Relaxed structures: Fm-3m Co(100) on I4/mmm SnF4(001)

5 cells of Co(100) on 2 of SnF4(001), with [031] along [110]; the film is strained by +3.8% and +3.8% in the plane and −4.2% along its normal. The learned potential PET-MAD placed the film on the substrate, for up to three pairs of terminations. DFT then relaxed up to 6 Å on each side of the interface, with the rest of the substrate held and the rest of the film rigid, and the same atoms of each slab alone.

The interface (Co35F40Sn10), relaxed in r2SCAN+rVV10:
85
Lattice="4.0647 4.0647 0 -4.0647 4.0647 0 0 0 44.8" pbc="T T F"
F -0.011 4.065 6.848
F 4.053 4.065 6.848
F -0.002 2.03 8.71
F -2.037 4.061 8.711
Sn -0.004 4.061 8.725
F 2.028 4.061 8.711
Sn 4.061 4.061 8.725
F -0.002 6.095 8.71
F -0.004 4.067 10.616
F 4.061 4.067 10.616
F -2.034 2.034 10.748
F 2.03 2.034 10.748
Sn -2.032 2.032 12.64
F 0 2.032 12.64
Sn 2.032 2.032 12.64
F -2.032 4.065 12.64
F 2.032 4.065 12.64
F 0 6.097 12.64
F 0 0 14.543
F -2.032 2.032 14.54
F 2.032 2.032 14.54
F 0 4.065 14.543
Sn 0 0 16.443
F 0 2.032 16.443
F -2.032 4.065 16.443
Sn 0 4.065 16.443
F 2.032 4.065 16.443
F 0 6.097 16.443
F 0 0 18.343
F -2.032 2.032 18.346
F 2.032 2.032 18.346
F 0 4.065 18.343
Sn -2.032 2.032 20.246
F 0 2.032 20.246
Sn 2.032 2.032 20.246
F -2.032 4.065 20.246
F 2.032 4.065 20.246
F 0 6.097 20.246
F -4.022 4.036 22.075
F -0.029 4.133 22.072
F -2.038 6.087 22.152
F 2.034 6.083 22.154
Sn 0.021 0.031 23.98
F -0.021 2.062 24.026
Sn 0.019 4.092 23.978
F 2.051 4.063 24.084
F -2.013 4.111 24.26
F 0.046 6.125 24.282
F -0.108 0.178 25.961
F 0.12 3.925 25.963
Co -0.305 0.859 27.949
Co 0.519 3.338 27.951
Co -1.924 4.132 28.015
Co 1.327 5.774 28.019
Co -1.114 6.554 28.015
Co 1.306 1.7 29.576
Co -1.093 2.496 29.578
Co 2.139 4.13 29.585
Co -0.299 4.935 29.596
Co 0.511 7.394 29.595
Co -1.926 4.131 31.25
Co 1.329 5.758 31.249
Co -1.117 6.569 31.25
Co -0.301 0.882 31.254
Co 0.514 3.316 31.254
Co 1.326 1.692 32.901
Co -1.113 2.505 32.901
Co 2.139 4.131 32.901
Co -0.3 4.944 32.901
Co 0.513 7.383 32.901
Co -0.3 0.879 34.579
Co 0.513 3.318 34.579
Co -1.926 4.131 34.579
Co 1.326 5.757 34.579
Co -1.113 6.57 34.579
Co 1.326 1.692 36.257
Co -1.113 2.505 36.257
Co 2.139 4.131 36.257
Co -0.3 4.944 36.257
Co 0.513 7.383 36.257
Co -0.3 0.879 37.934
Co 0.513 3.318 37.934
Co -1.926 4.131 37.934
Co 1.326 5.757 37.934
Co -1.113 6.57 37.934

The strained slab of Fm-3m Co(100) alone (Co35), relaxed in r2SCAN+rVV10:
35
Lattice="4.0647 4.0647 0 -4.0647 4.0647 0 0 0 24" pbc="T T F"
Co -0.304 0.881 7.04
Co 0.509 3.32 7.04
Co -1.93 4.133 7.04
Co 1.322 5.759 7.04
Co -1.117 6.572 7.04
Co 1.322 1.694 8.661
Co -1.117 2.507 8.661
Co 2.135 4.133 8.661
Co -0.304 4.946 8.661
Co 0.509 7.385 8.661
Co -0.304 0.881 10.333
Co 0.509 3.32 10.333
Co -1.93 4.133 10.333
Co 1.322 5.759 10.333
Co -1.117 6.572 10.333
Co 1.322 1.694 12
Co -1.117 2.507 12
Co 2.135 4.133 12
Co -0.304 4.946 12
Co 0.509 7.385 12
Co -0.304 0.881 13.678
Co 0.509 3.32 13.678
Co -1.93 4.133 13.678
Co 1.322 5.759 13.678
Co -1.117 6.572 13.678
Co 1.322 1.694 15.356
Co -1.117 2.507 15.356
Co 2.135 4.133 15.356
Co -0.304 4.946 15.356
Co 0.509 7.385 15.356
Co -0.304 0.881 17.033
Co 0.509 3.32 17.033
Co -1.93 4.133 17.033
Co 1.322 5.759 17.033
Co -1.117 6.572 17.033
